Relaxed point defects in AgHg2InS4 (I-4)

Each is one defect in a periodic cell, named by the atoms that it adds and removes. Nearby atoms may have rearranged, and its site needn't be the most stable one. Unless it was free, the lattice is the bulk crystal's, which may come from another functional.

S in place of one Ag atom (Ag5Hg12In6S25, charge +1), loosely relaxed in r2SCAN+rVV10:
48
Lattice="2.9122 -8.7365 -5.8712 2.9122 8.7365 -5.8712 8.7365 -2.9122 5.8712" pbc="T T T"
S 6.046 0.046 -10.881
S 7.166 -1.374 -9.858
Hg 5.614 -3.238 -8.638
S 7.312 -4.493 -7.281
S 10.201 -1.496 -7.339
S 4.193 4.391 -7.33
S 4.29 -1.558 -7.231
S 7.468 1.513 -7.144
Hg 5.632 -6.025 -5.967
Hg 5.859 -0.043 -5.968
Ag 8.726 -2.953 -5.908
Ag 2.896 -3.049 -5.755
Ag 8.797 3.068 -5.595
S 10.243 -4.348 -4.462
S 4.433 1.489 -4.468
S 7.201 -7.349 -4.414
S 4.418 -4.406 -4.364
S 7.255 -1.555 -4.433
S 10.263 1.421 -4.364
S 7.154 4.482 -4.332
S 13.363 -1.686 -4.06
Hg 2.831 0.08 -3.077
Hg 8.672 -5.765 -3.046
In 5.823 -2.917 -2.967
Hg 8.694 -0.098 -2.953
In 5.78 2.911 -2.981
In 11.634 -3.117 -2.87
In 5.895 -8.646 -2.784
Hg 3.06 -5.703 -2.681
S 1.256 1.451 -1.669
S 10.309 -7.228 -1.609
S 4.395 -1.401 -1.587
S 7.265 1.52 -1.572
S 10.362 4.478 -1.582
S 7.182 -4.376 -1.49
S 10.306 -1.509 -1.546
Hg 8.597 -8.443 -0.329
Hg 3.064 -3.052 -0.303
Hg 8.79 3.089 -0.264
Hg 8.732 -2.912 -0.092
Ag 5.768 0.134 -0.141
Ag 11.582 -0.06 0.065
S 7.257 -1.33 1.274
S 10.093 1.481 1.324
S 10.152 -4.429 1.387
In 8.703 0.02 2.744
Hg 5.993 -2.841 2.84
In 8.73 -5.777 2.867

S in place of one Ag atom (Ag5Hg12In6S25, charge +2, atomic moments summing to 0.7 μB), loosely relaxed in r2SCAN+rVV10:
48
Lattice="2.9122 -8.7365 -5.8712 2.9122 8.7365 -5.8712 8.7365 -2.9122 5.8712" pbc="T T T"
Hg 5.803 -2.752 -8.781
In 8.739 0.018 -8.686
Hg 5.781 2.828 -8.667
S 7.171 -4.469 -7.367
S 4.33 4.437 -7.284
S 10.111 -1.457 -7.227
S 4.275 -1.441 -7.242
S 7.4 1.483 -7.234
Ag 2.963 -3.113 -5.938
Ag 8.582 -2.989 -5.934
Hg 5.871 -0.003 -5.876
Ag 2.91 2.967 -5.824
Hg 5.735 5.954 -5.799
Hg 11.745 -0.166 -5.727
Ag 8.774 2.96 -5.725
Hg 6.09 -5.665 -5.459
S 7.235 -1.536 -4.352
S 10.261 1.476 -4.392
S 4.418 1.556 -4.403
S 7.211 4.366 -4.399
S 7.362 -7.458 -4.343
S 4.346 -4.356 -4.284
S 10.117 -4.203 -4.301
S 13.151 -1.604 -4.26
S 4.381 7.428 -4.294
Hg 3.152 -0.237 -3.203
Hg 8.82 -0.107 -2.99
In 5.819 -2.923 -2.868
In 5.814 2.967 -2.912
Hg 8.748 -5.849 -2.829
In 11.644 -2.891 -2.816
S 1.251 1.19 -1.785
S 10.33 4.554 -1.815
S 7.411 1.621 -1.587
S 10.217 -7.427 -1.464
S 7.208 -4.384 -1.445
S 4.433 -1.463 -1.432
S 10.251 -1.445 -1.382
Ag 5.9 0.185 -0.26
Hg 8.74 -2.961 -0.009
Hg 8.465 2.827 0.318
S 10.241 -4.507 1.335
S 7.228 -1.342 1.275
S 10.175 1.443 1.533
Hg 5.581 -2.586 2.71
In 8.881 -5.913 2.829
In 8.607 0.008 2.798
S 8.69 -2.946 5.089

S in place of one Hg atom (Ag6Hg11In6S25, charge +2), loosely relaxed in r2SCAN+rVV10:
48
Lattice="2.9122 -8.7365 -5.8712 2.9122 8.7365 -5.8712 8.7365 -2.9122 5.8712" pbc="T T T"
Hg 5.819 -2.894 -8.714
In 8.689 -0.054 -8.744
S 4.408 -1.336 -7.301
S 7.125 1.648 -7.348
S 4.248 4.544 -7.307
S 10.016 -1.406 -7.189
S 6.085 0.425 -6.039
Ag 3.033 -2.812 -5.942
Hg 5.908 -5.853 -5.834
Ag 8.699 -3.15 -5.84
Ag 8.701 2.86 -5.824
S 4.809 1.472 -4.897
S 10.296 -4.422 -4.382
S 4.391 -4.341 -4.415
S 7.246 -1.727 -4.398
S 13.051 -1.534 -4.431
S 7.37 4.421 -4.38
S 4.343 7.358 -4.352
S 10.128 1.403 -4.341
S 7.209 -7.326 -4.231
Hg 2.511 -5.493 -3.227
Hg 8.671 -0.27 -2.997
In 6.064 2.915 -2.96
In 11.474 2.925 -2.951
Hg 8.793 -5.806 -2.888
In 5.797 -2.965 -2.897
In 11.649 -2.935 -2.929
Hg 2.597 -0.38 -2.766
S 4.455 4.191 -1.599
S 4.46 -1.418 -1.47
S 7.294 1.388 -1.507
S 1.5 1.488 -1.528
S 10.347 -7.276 -1.45
S 7.169 -4.449 -1.438
S 10.255 -1.567 -1.407
S 10.204 4.408 -1.446
Ag 11.641 -0.026 -0.075
Hg 8.757 -8.64 -0.041
Hg 8.583 -2.889 -0.002
Ag 0.054 0.056 -0.043
Ag 5.771 0.124 0.049
Hg 8.841 2.793 -0.005
Hg 2.958 -2.853 0.066
S 10.052 -4.525 1.381
S 7.256 -1.345 1.505
S 10.288 1.352 1.52
In 8.77 -0.013 2.926
Hg 5.801 -2.737 3.089

S in place of one Hg atom (Ag6Hg11In6S25, charge +1, atomic moments summing to 0.7 μB), loosely relaxed in r2SCAN+rVV10:
48
Lattice="2.9122 -8.7365 -5.8712 2.9122 8.7365 -5.8712 8.7365 -2.9122 5.8712" pbc="T T T"
Hg 5.719 -2.876 -8.712
In 8.646 0.014 -8.735
S 7.196 1.777 -7.393
S 4.406 -1.343 -7.262
S 4.269 4.564 -7.321
S 9.983 -1.391 -7.215
Ag 3.013 -2.872 -5.929
S 6.29 0.579 -5.921
Hg 5.93 -5.813 -5.838
Ag 8.649 -3.104 -5.849
Ag 8.79 2.907 -5.75
Hg 5.852 5.892 -5.763
S 4.848 1.545 -4.876
S 4.363 -4.386 -4.393
S 10.275 -4.415 -4.434
S 7.135 -1.767 -4.394
S 13.007 -1.579 -4.448
S 7.364 4.43 -4.358
S 7.216 -7.332 -4.258
S 10.134 1.376 -4.3
S 4.33 7.369 -4.331
Hg 2.486 -5.588 -3.198
Hg 8.593 -0.327 -3.038
In 6.013 2.908 -2.979
Hg 8.812 -5.805 -2.912
In 5.783 -3.042 -2.863
In 11.66 -3.028 -2.913
In 11.48 2.93 -2.948
Hg 2.617 -0.394 -2.751
Hg 8.699 6.005 -2.777
S 4.433 4.228 -1.622
S 10.324 -7.32 -1.468
S 10.262 -1.559 -1.479
S 4.462 -1.456 -1.453
S 7.291 1.395 -1.533
S 1.51 1.492 -1.534
S 7.237 -4.442 -1.416
S 10.205 4.41 -1.447
Ag 11.671 -0.044 -0.131
Hg 8.723 -8.657 -0.036
Hg 8.656 -2.848 -0.004
Ag 0.064 0.064 -0.049
Ag 5.79 0.12 0.034
Hg 8.828 2.781 -0.011
S 10.064 -4.526 1.388
S 7.26 -1.361 1.499
S 10.292 1.314 1.472
In 8.776 -0.021 2.909

S in place of one In atom (Ag6Hg12In5S25, charge +3), loosely relaxed in r2SCAN+rVV10:
48
Lattice="2.9122 -8.7365 -5.8712 2.9122 8.7365 -5.8712 8.7365 -2.9122 5.8712" pbc="T T T"
Hg 5.578 -2.59 -9.148
Hg 5.659 2.962 -8.859
S 7.377 1.538 -7.458
S 10.072 -1.495 -7.302
S 4.346 -1.431 -7.253
S 4.315 4.426 -7.294
Ag 8.579 -3.168 -6.137
Hg 6.221 -0.135 -6.065
Hg 11.697 -0.098 -5.87
Hg 5.979 5.698 -5.802
Hg 5.62 -6.051 -5.579
Ag 3.134 2.895 -5.65
S 4.473 7.344 -4.482
S 7.347 -7.375 -4.377
S 4.348 -4.278 -4.381
S 7.317 -1.649 -4.411
S 13.097 -1.618 -4.385
S 10.229 1.491 -4.405
S 7.307 4.108 -4.421
S 10.111 -4.216 -4.303
S 4.635 1.606 -4.112
Hg 9.062 -0.347 -3.199
Hg 8.538 5.846 -3.076
In 5.855 -8.759 -2.934
Hg 8.701 -5.82 -2.859
In 5.785 -2.927 -2.9
In 11.643 2.896 -2.906
In 11.644 -2.894 -2.815
Hg 2.793 -0.104 -2.78
S 5.659 2.822 -2.775
S 6.968 1.774 -1.67
S 4.383 3.992 -1.716
S 10.188 4.418 -1.592
S 1.39 1.569 -1.519
S 10.202 -7.279 -1.415
S 7.243 -4.269 -1.42
S 4.456 -1.442 -1.433
S 10.35 -1.405 -1.302
Ag 5.897 -5.797 -0.052
Ag 5.948 0.104 -0.138
Ag 11.586 -5.8 0.023
Hg 8.702 -2.822 0.103
Hg 8.86 3.297 0.151
S 10.112 1.43 1.396
S 10.144 -4.394 1.499
S 7.226 -1.312 1.486
In 8.663 0.096 2.935
Ag 8.75 -2.918 5.742

S in place of one In atom (Ag6Hg12In5S25, charge +1), relaxed in r2SCAN+rVV10:
48
Lattice="2.9122 -8.7365 -5.8712 2.9122 8.7365 -5.8712 8.7365 -2.9122 5.8712" pbc="T T T"
Hg 5.67 -2.617 -9.085
Hg 5.809 2.9 -8.776
In 8.741 -0.071 -8.734
S 7.328 1.391 -7.352
S 7.429 -4.681 -7.287
S 10.164 -1.495 -7.306
S 4.367 -1.436 -7.296
S 4.371 4.435 -7.337
Ag 8.675 -2.988 -5.934
Ag 2.916 -2.898 -5.872
Hg 11.716 -0.067 -5.831
Hg 6.057 5.658 -5.801
Hg 5.659 -6.05 -5.683
Hg 5.704 0.229 -5.75
S 7.151 -1.543 -4.517
S 4.52 7.306 -4.473
S 4.376 -4.317 -4.384
S 13.123 -1.589 -4.356
S 10.214 1.479 -4.398
S 4.164 1.585 -4.445
S 7.482 4.231 -4.421
S 7.278 -7.405 -4.321
S 10.162 -4.248 -4.303
Hg 8.928 -0.347 -3.282
Hg 2.975 -0.069 -3.053
Hg 8.727 -5.859 -2.902
In 5.822 -2.924 -2.927
In 11.63 2.873 -2.899
In 11.671 -2.913 -2.841
S 5.777 2.957 -2.551
S 7.269 -4.304 -1.489
S 4.432 -1.466 -1.499
S 1.423 1.461 -1.539
S 7.033 1.783 -1.484
S 10.242 4.395 -1.524
S 10.24 -7.307 -1.434
S 10.208 -1.478 -1.44
Ag 5.898 -5.871 -0.124
Ag 0.055 -0.019 -0.054
Ag 5.823 0.072 -0.103
Ag 11.588 0.097 -0.098
Hg 8.688 -2.914 0.119
Hg 8.757 3.162 0.059
S 7.318 -1.258 1.444
S 10.127 1.469 1.447
S 10.117 -4.478 1.481
Hg 5.786 -2.835 2.788
In 8.756 0.058 2.968

S in place of one In atom (Ag6Hg12In5S25, charge +2, atomic moments summing to 0.7 μB), loosely relaxed in r2SCAN+rVV10:
48
Lattice="2.9122 -8.7365 -5.8712 2.9122 8.7365 -5.8712 8.7365 -2.9122 5.8712" pbc="T T T"
Hg 5.634 -2.593 -9.103
In 8.735 -0.077 -8.752
Hg 5.797 2.907 -8.805
S 7.332 1.402 -7.369
S 7.41 -4.663 -7.341
S 10.155 -1.506 -7.323
S 4.368 -1.423 -7.277
S 4.373 4.413 -7.322
Ag 8.673 -3.004 -5.946
Hg 11.7 -0.064 -5.846
Hg 5.747 0.218 -5.769
Hg 5.637 -6.059 -5.673
S 7.176 -1.554 -4.504
S 4.509 7.301 -4.489
S 4.374 -4.306 -4.394
S 13.111 -1.586 -4.37
S 10.221 1.484 -4.378
S 4.28 1.627 -4.371
S 7.452 4.186 -4.447
S 7.274 -7.396 -4.328
S 10.143 -4.253 -4.299
Hg 8.967 -0.372 -3.275
Hg 2.973 -0.038 -3.026
Hg 8.72 -5.873 -2.894
In 5.823 -2.933 -2.931
In 11.66 2.879 -2.886
In 11.674 -2.914 -2.846
S 5.77 2.983 -2.557
S 7.258 -4.305 -1.468
S 4.442 -1.465 -1.503
S 1.415 1.469 -1.547
S 6.976 1.796 -1.503
S 10.234 4.392 -1.534
S 10.236 -7.303 -1.43
S 10.242 -1.48 -1.409
Ag 5.914 -5.877 -0.116
Ag 0.041 -0.014 -0.059
Ag 5.816 0.063 -0.094
Ag 11.636 -5.807 -0.005
Hg 3.137 -3.054 0.048
Ag 11.63 0.049 -0.033
Hg 8.696 -2.916 0.126
Hg 8.764 3.179 0.068
S 7.297 -1.279 1.444
S 10.115 1.465 1.434
S 10.147 -4.454 1.496
Hg 5.773 -2.859 2.792
In 8.733 0.058 2.96

Ag in place of one S atom (Ag7Hg12In6S23, charge +1), loosely relaxed in r2SCAN+rVV10:
48
Lattice="2.9122 -8.7365 -5.8712 2.9122 8.7365 -5.8712 8.7365 -2.9122 5.8712" pbc="T T T"
Hg 5.886 2.837 -8.75
Hg 6.077 -3.012 -8.676
S 4.294 -1.455 -7.52
S 4.406 4.441 -7.355
S 7.461 -4.639 -7.315
S 10.144 -1.389 -7.311
S 7.389 1.458 -7.231
Ag 8.714 -2.946 -5.98
Hg 5.745 -0.092 -5.968
Hg 5.763 -5.907 -5.881
Ag 2.983 -2.899 -5.941
Ag 14.501 -2.958 -5.773
Ag 8.767 2.906 -5.586
S 4.357 1.545 -4.552
S 7.206 -1.608 -4.458
S 7.282 -7.365 -4.409
S 4.347 -4.377 -4.434
S 10.171 -4.271 -4.386
S 13.072 -1.48 -4.364
S 7.184 4.417 -4.362
S 4.416 7.343 -4.337
S 10.231 1.424 -4.214
Hg 2.875 0.133 -3.057
In 5.793 -3.01 -2.983
In 5.907 2.673 -2.998
In 5.819 -8.678 -2.884
Hg 8.693 -5.839 -2.91
In 11.553 -2.776 -2.912
Hg 7.796 0.185 -2.773
Ag 8.537 2.643 -2.218
S 9.982 -1.315 -1.69
S 4.474 -1.381 -1.636
S 10.257 -7.294 -1.506
S 7.141 -4.422 -1.459
S 1.341 1.383 -1.455
S 10.243 4.326 -1.531
Ag 11.581 -0.045 -0.298
Hg 8.851 -2.995 -0.214
Hg 2.952 -2.747 -0.092
Hg 8.741 -8.664 0.044
Ag 5.683 -0.312 0.202
Hg 9.083 3.094 0.589
S 10.233 -4.395 1.396
S 7.471 -1.448 1.422
S 10.375 1.267 1.548
Hg 5.768 -2.679 2.821
In 8.869 -5.828 2.861
In 8.755 -0.008 2.966

Ag in place of one S atom (Ag7Hg12In6S23, charge +3), loosely relaxed in r2SCAN+rVV10:
48
Lattice="2.9122 -8.7365 -5.8712 2.9122 8.7365 -5.8712 8.7365 -2.9122 5.8712" pbc="T T T"
In 8.66 -0.001 -8.848
Hg 5.783 -2.89 -8.581
S 7.318 1.444 -7.387
S 9.983 -1.467 -7.31
S 4.432 4.353 -7.266
S 7.352 -4.432 -7.245
S 4.264 -1.452 -7.224
Hg 5.914 -0.002 -5.96
Hg 5.777 -5.931 -5.89
Ag 2.921 -3.006 -5.8
Ag 3.085 2.91 -5.782
Ag 8.754 -2.974 -5.745
Ag 14.43 -2.956 -5.726
S 7.056 4.426 -4.586
S 7.249 -7.37 -4.39
S 4.441 -4.36 -4.382
S 7.202 -1.541 -4.394
S 4.385 1.31 -4.354
S 10.222 1.463 -4.362
S 10.231 -4.339 -4.287
S 12.989 -1.499 -4.316
S 4.313 7.254 -4.35
In 5.244 3.324 -3.416
Hg 9.046 -0.442 -3.229
Ag 8.695 3.253 -3.203
Hg 2.921 -5.824 -3.008
Hg 8.694 -5.902 -2.92
In 5.815 -2.962 -2.905
Hg 2.697 0.054 -2.901
In 11.756 2.779 -2.862
In 11.644 -2.914 -2.802
S 4.536 -1.292 -1.603
S 7.247 -4.362 -1.474
S 10.222 4.259 -1.501
S 10.227 -7.295 -1.433
S 1.273 1.41 -1.366
S 10.295 -1.439 -1.331
Hg 2.809 -2.484 -0.308
Hg 8.786 -8.88 -0.144
Ag 5.819 -5.849 -0.12
Hg 8.85 -3.09 -0.045
Ag 5.631 -0.388 0.386
Hg 9.165 3.174 0.463
S 10.19 -4.521 1.535
S 7.469 -1.512 1.491
S 10.279 1.295 1.607
Hg 5.654 -2.571 2.812
In 8.708 -0.006 3.021

Ag in place of one S atom (Ag7Hg12In6S23, charge -1), loosely relaxed in r2SCAN+rVV10:
48
Lattice="2.9122 -8.7365 -5.8712 2.9122 8.7365 -5.8712 8.7365 -2.9122 5.8712" pbc="T T T"
Hg 5.881 -3.026 -8.827
In 8.705 0.043 -8.668
S 4.303 -1.45 -7.449
S 4.48 4.556 -7.383
S 10.148 -1.467 -7.331
S 7.296 1.448 -7.215
Hg 5.984 -5.783 -5.942
Ag 2.966 -2.896 -5.853
Ag 8.788 -3.003 -5.791
Hg 5.693 -0.128 -5.813
S 4.239 1.635 -4.64
S 10.399 -4.366 -4.452
S 10.475 1.624 -4.512
S 7.312 4.487 -4.485
S 4.515 -4.281 -4.405
S 7.363 -1.443 -4.441
S 13.184 -1.498 -4.343
S 4.351 7.451 -4.313
S 7.213 -7.222 -4.185
Hg 8.295 1.067 -3.446
In 5.956 2.809 -3.23
In 5.946 -2.836 -2.98
Hg 2.93 0.159 -3.011
Hg 3.03 -5.78 -2.932
Hg 8.88 -5.612 -2.896
In 11.601 -2.833 -2.943
Hg 8.79 5.55 -2.649
S 10.1 -1.247 -1.795
Ag 6.342 0.532 -1.688
S 4.641 4.239 -1.587
S 10.309 -7.305 -1.485
S 4.595 -1.283 -1.519
S 7.296 -4.227 -1.442
S 1.454 1.418 -1.325
S 10.108 3.966 -1.262
Ag 11.497 0.19 -0.3
Hg 8.873 -8.859 -0.073
Hg 8.972 -2.686 -0.134
Ag 11.477 5.691 -0.114
Ag 5.879 -5.748 -0.028
Hg 2.904 -2.674 0.067
Hg 7.851 1.897 0.1
Ag 5.851 -0.165 0.871
S 10.233 -4.333 1.46
S 10.171 1.395 1.497
S 7.498 -1.691 1.763
In 8.79 -5.67 2.977
In 8.873 -0.031 3.018

Ag in place of one S atom (Ag7Hg12In6S23, charge -3), loosely relaxed in r2SCAN+rVV10:
48
Lattice="2.9122 -8.7365 -5.8712 2.9122 8.7365 -5.8712 8.7365 -2.9122 5.8712" pbc="T T T"
Hg 5.966 -3.174 -8.883
In 8.72 -0.013 -8.748
S 7.451 -4.514 -7.372
S 4.444 -1.47 -7.449
S 10.181 -1.454 -7.369
S 4.367 4.477 -7.419
S 7.366 1.44 -7.277
Hg 5.897 -5.855 -5.884
Ag 8.819 -3.014 -5.856
Hg 5.682 -0.017 -5.814
Hg 11.522 0.002 -5.737
Ag 2.897 3.188 -5.736
S 7.259 -1.542 -4.575
S 4.384 -4.334 -4.451
S 7.22 4.529 -4.51
S 7.26 -7.396 -4.354
S 10.387 -4.23 -4.357
S 13.151 -1.45 -4.393
S 4.506 1.729 -4.416
S 4.346 7.381 -4.355
S 10.242 1.647 -4.325
In 5.846 -2.863 -3.084
Hg 2.912 0.267 -3.136
Hg 8.823 -5.689 -2.996
Hg 2.995 -5.827 -2.886
In 11.738 -2.85 -2.881
Hg 8.82 5.671 -2.881
In 6.234 2.791 -2.826
Ag 8.794 2.229 -2.261
Hg 7.665 -0.305 -2.023
S 4.374 -1.38 -1.683
S 10.155 -7.347 -1.48
S 7.214 -4.281 -1.541
S 10.501 -1.295 -1.49
S 1.373 1.489 -1.484
S 10.294 4.153 -1.452
Hg 8.856 -2.728 -0.278
Ag 11.689 -5.85 -0.179
Hg 2.896 -2.72 -0.083
Ag 5.832 -5.723 0.035
Ag 11.567 5.792 -0.035
Ag 5.74 -0.303 0.121
Hg 7.394 1.989 0.179
S 10.306 -4.296 1.31
S 9.992 1.604 1.457
S 7.417 -1.545 1.576
In 8.929 -5.672 2.795
In 8.749 0.073 2.913

Ag in place of one S atom (Ag7Hg12In6S23, charge -2, atomic moments summing to 0.7 μB), relaxed in r2SCAN+rVV10:
48
Lattice="2.9122 -8.7365 -5.8712 2.9122 8.7365 -5.8712 8.7365 -2.9122 5.8712" pbc="T T T"
Hg 5.997 -3.091 -8.821
In 8.734 0.012 -8.773
Hg 5.853 2.871 -8.753
S 4.413 -1.439 -7.433
S 10.155 -1.438 -7.353
S 4.384 4.491 -7.407
S 7.491 -4.5 -7.342
S 7.373 1.442 -7.282
Hg 5.927 -5.87 -5.901
Ag 14.453 -2.935 -5.87
Ag 8.788 -2.943 -5.829
Hg 5.72 -0.004 -5.823
Hg 11.522 0.022 -5.755
Ag 8.731 2.975 -5.78
S 4.435 1.728 -4.49
S 7.22 4.549 -4.511
S 7.309 -7.407 -4.378
S 4.382 -4.388 -4.448
S 10.305 -4.301 -4.381
S 7.24 -1.529 -4.449
S 13.083 -1.478 -4.37
S 4.357 7.395 -4.362
S 10.238 1.612 -4.288
Hg 2.949 0.252 -3.103
In 5.814 -2.962 -3.039
Hg 8.785 -5.737 -2.932
In 11.651 -2.894 -2.904
In 6.149 2.8 -2.936
Hg 8.796 5.757 -2.892
Ag 8.734 2.398 -2.276
Hg 7.702 -0.111 -2.232
S 4.457 -1.363 -1.659
S 10.26 -1.337 -1.603
S 10.19 -7.369 -1.476
S 7.209 -4.315 -1.488
S 10.284 4.202 -1.484
S 1.395 1.437 -1.448
Ag 11.721 -5.877 -0.175
Hg 8.854 -2.816 -0.144
Hg 2.915 -2.687 -0.092
Ag 11.541 0.182 -0.074
Ag 5.872 -0.16 -0.014
Hg 7.641 1.94 0.295
S 10.353 -4.333 1.344
S 7.409 -1.499 1.549
S 10.135 1.515 1.519
In 8.923 -5.688 2.804
In 8.8 0.03 2.948

Ag in place of one In atom (Ag7Hg12In5S24, charge -2), relaxed in r2SCAN+rVV10:
48
Lattice="2.9122 -8.7365 -5.8712 2.9122 8.7365 -5.8712 8.7365 -2.9122 5.8712" pbc="T T T"
In 8.722 -0.016 -8.805
Hg 5.923 -2.97 -8.698
Hg 5.823 2.907 -8.745
S 4.311 -1.438 -7.382
S 10.181 -1.43 -7.383
S 7.392 -4.37 -7.301
S 7.326 1.392 -7.327
S 4.301 4.417 -7.337
Hg 5.861 -5.732 -5.942
Ag 2.929 -2.897 -5.861
Ag 8.759 -2.873 -5.878
Ag 14.557 -2.916 -5.867
Hg 5.706 0.03 -5.79
Hg 5.913 5.777 -5.806
S 7.22 -7.333 -4.39
S 4.371 -4.324 -4.354
S 10.249 -4.321 -4.427
S 7.25 -1.5 -4.396
S 13.082 -1.495 -4.38
S 10.201 1.49 -4.382
S 4.343 1.554 -4.422
S 7.279 4.275 -4.409
S 4.388 7.325 -4.393
Hg 8.75 -5.823 -3.001
In 11.651 -2.933 -2.954
Hg 2.95 0.056 -3.043
In 5.816 -2.889 -2.94
Hg 8.646 0.042 -2.855
Ag 5.82 2.887 -2.938
In 11.617 2.905 -2.924
S 10.26 -7.291 -1.49
S 7.245 -4.337 -1.514
S 4.387 -1.469 -1.51
S 10.25 -1.495 -1.519
S 1.411 1.469 -1.461
S 10.239 4.351 -1.47
S 7.192 1.442 -1.441
Hg 8.72 2.793 -0.074
Hg 8.728 -8.722 -0.011
Ag 5.835 -5.813 -0.022
Hg 8.744 -2.894 -0.009
Ag 5.799 -0.026 0.002
Ag 11.605 0.005 -0.015
S 10.132 -4.443 1.485
S 7.339 -1.378 1.499
S 10.198 1.436 1.526
Hg 5.806 -2.985 2.808
In 8.783 0.007 2.949

Ag in place of one In atom (Ag7Hg12In5S24, charge -1, atomic moments summing to 0.8 μB), relaxed in r2SCAN+rVV10:
48
Lattice="2.9122 -8.7365 -5.8712 2.9122 8.7365 -5.8712 8.7365 -2.9122 5.8712" pbc="T T T"
In 8.725 -0.021 -8.804
Hg 5.828 2.91 -8.761
Hg 5.931 -2.971 -8.726
S 4.324 -1.455 -7.387
S 10.173 -1.439 -7.375
S 7.428 -4.377 -7.297
S 7.336 1.404 -7.331
S 4.309 4.405 -7.337
Hg 5.869 -5.752 -5.936
Ag 2.928 -2.895 -5.859
Ag 2.909 8.727 -5.865
Ag 8.75 -2.868 -5.848
Hg 5.725 0.029 -5.833
S 7.223 -7.336 -4.387
S 4.386 -4.328 -4.381
S 10.244 -4.317 -4.41
S 7.249 -1.49 -4.406
S 13.087 -1.492 -4.387
S 4.349 1.53 -4.424
S 10.19 1.497 -4.377
S 7.263 4.288 -4.401
S 4.398 7.315 -4.4
Hg 8.742 -5.831 -2.985
In 11.66 -2.921 -2.953
Hg 2.921 0.049 -3.028
In 5.814 -2.899 -2.945
Hg 8.651 0.053 -2.861
Ag 5.804 2.883 -2.943
In 11.623 2.904 -2.918
S 10.256 -7.288 -1.483
S 7.239 -4.332 -1.51
S 4.402 -1.455 -1.524
S 10.245 -1.48 -1.513
S 1.412 1.474 -1.463
S 10.237 4.346 -1.466
S 7.156 1.459 -1.437
Hg 8.711 2.812 -0.063
Hg 8.724 -8.722 -0.01
Ag 5.827 -5.805 -0.01
Hg 3.006 -2.947 0.028
Hg 8.74 -2.901 -0.003
Ag 5.802 -0.03 0.022
Ag 11.615 -0.005 0.003
S 10.134 -4.445 1.478
S 7.333 -1.38 1.496
S 10.197 1.429 1.515
Hg 5.807 -2.981 2.823
In 8.769 0.008 2.956

Hg in place of one S atom (Ag6Hg13In6S23, charge +2), relaxed in r2SCAN+rVV10:
48
Lattice="2.9122 -8.7365 -5.8712 2.9122 8.7365 -5.8712 8.7365 -2.9122 5.8712" pbc="T T T"
Hg 5.893 -2.859 -8.729
S 7.354 1.484 -7.37
S 4.368 4.411 -7.358
S 7.356 -4.403 -7.285
S 4.317 -1.447 -7.322
S 10.121 -1.385 -7.344
Hg 5.838 0.077 -5.966
Hg 5.752 -5.848 -5.87
Ag 8.729 -2.847 -5.882
Ag 2.969 2.937 -5.937
Ag 2.915 -2.899 -5.847
S 7.249 4.376 -4.458
S 7.252 -7.3 -4.397
S 4.394 -4.299 -4.397
S 10.193 -4.264 -4.377
S 7.183 -1.499 -4.425
S 13.076 -1.525 -4.389
S 4.353 1.472 -4.409
S 10.204 1.512 -4.416
S 4.369 7.358 -4.404
Hg 9.016 -0.34 -3.252
In 5.606 3.136 -3.178
Hg 2.915 -5.827 -2.991
In 5.804 -8.712 -2.948
Hg 8.755 -5.845 -2.934
In 5.832 -2.947 -2.927
In 11.68 -2.911 -2.894
Hg 2.811 0.021 -2.935
In 11.649 2.867 -2.923
S 4.47 -1.399 -1.558
S 10.164 4.316 -1.556
S 10.269 -7.266 -1.47
S 7.231 -4.37 -1.491
S 10.264 -1.49 -1.423
Hg 7.19 1.367 -1.427
S 1.357 1.46 -1.447
Hg 2.903 -2.769 -0.088
Ag 11.559 5.768 -0.051
Hg 8.796 -8.735 -0.027
Ag 5.818 -5.808 0.002
Hg 8.745 -3.011 -0.017
Ag 5.613 -0.307 0.315
Hg 9.075 3.171 0.355
S 10.16 -4.455 1.502
S 7.395 -1.449 1.506
S 10.263 1.355 1.532
Hg 5.738 -2.836 2.927
In 8.737 0.021 2.973

Hg in place of one S atom (Ag6Hg13In6S23, charge -2), loosely relaxed in r2SCAN+rVV10:
48
Lattice="2.9122 -8.7365 -5.8712 2.9122 8.7365 -5.8712 8.7365 -2.9122 5.8712" pbc="T T T"
Hg 6.05 -3.204 -9.023
In 8.708 0.004 -8.767
Hg 5.851 2.915 -8.741
S 10.274 -1.415 -7.479
S 4.5 -1.596 -7.418
S 4.405 4.514 -7.362
S 7.346 1.429 -7.282
Ag 8.841 -3.016 -6.215
Hg 5.824 -5.713 -5.953
Ag 2.927 -2.844 -5.889
Hg 5.609 0.049 -5.833
Hg 11.615 -0.017 -5.815
Ag 8.72 2.924 -5.752
Ag 2.866 3.34 -5.688
S 7.199 -1.658 -4.725
S 4.373 1.712 -4.482
S 7.189 4.493 -4.504
S 4.384 -4.305 -4.374
S 13.209 -1.51 -4.435
S 10.186 1.446 -4.351
S 4.381 7.419 -4.434
S 7.204 -7.258 -4.334
S 9.901 -3.753 -3.953
Hg 2.83 0.194 -3.223
Hg 8.756 -0.516 -3.07
In 5.877 -2.859 -3.009
Hg 8.9 5.543 -2.97
In 6.309 2.62 -2.921
In 11.585 2.917 -2.91
Hg 8.688 -5.79 -2.761
In 11.93 -2.922 -2.85
S 4.502 -1.233 -1.715
S 4.525 4.155 -1.624
S 10.246 -7.306 -1.454
S 1.373 1.511 -1.512
S 7.16 -4.226 -1.382
S 10.686 -1.403 -1.356
S 10.075 4.065 -1.34
Hg 7.699 0.818 -1.044
Hg 8.911 -2.74 -0.211
Hg 3.041 -2.634 -0.132
Hg 7.412 3.063 0.318
Ag 5.529 -0.347 0.383
S 9.915 1.729 1.442
S 10.092 -4.422 1.459
S 7.403 -1.499 1.541
In 8.78 0.096 2.877
Ag 8.648 -3.034 5.656
